Relaxed crystal structures

CaZnF4 (I41/a), relaxed in PBEsol:
{"group": "I4_1/a", "origin": 2, "cell": {"a": 5.251, "c": 10.992}, "sites": [["Ca", "4a", 0, 0.25, 0.125], ["Zn", "4b", 0, 0.25, 0.625], ["F", "16f", 0.1789, 0.0113, 0.2862]]}

AgZn2F5 (Cmcm), relaxed in r2SCAN:
{"group": "Cmcm", "cell": {"a": 3.978, "b": 10.273, "c": 10.075}, "sites": [["Ag", "4c", 0, 0.0649, 0.25], ["Zn", "8f", 0, 0.3576, 0.061], ["F", "4c", 0, 0.3036, 0.25], ["F", "8f", 0, 0.1742, 0.5335], ["F", "8f", 0, 0.4533, 0.6162]]}

AgZn2F5 (C2/m), relaxed in r2SCAN:
{"group": "C2/m", "cell": {"a": 18.002, "b": 3.935, "c": 9.105, "beta": 100.1}, "sites": [["Ag", "2d", 0, 0.5, 0.5], ["Ag", "4i", 0.3327, 0, -0.011], ["Zn", "4i", 0.0451, 0, 0.2097], ["Zn", "4i", 0.2145, 0, 0.3639], ["Zn", "4i", 0.3532, 0.5, 0.3297], ["F", "4i", 0.0517, 0.5, 0.2417], ["F", "4i", 0.1201, 0, 0.4454], ["F", "4i", 0.1546, 0, 0.1658], ["F", "4i", 0.3247, 0, 0.3339], ["F", "4i", 0.2382, 0.5, 0.3964], ["F", "4i", 0.3092, 0.5, 0.12], ["F", "4i", 0.4612, 0.5, 0.3303], ["F", "2a", 0, 0, 0]]}
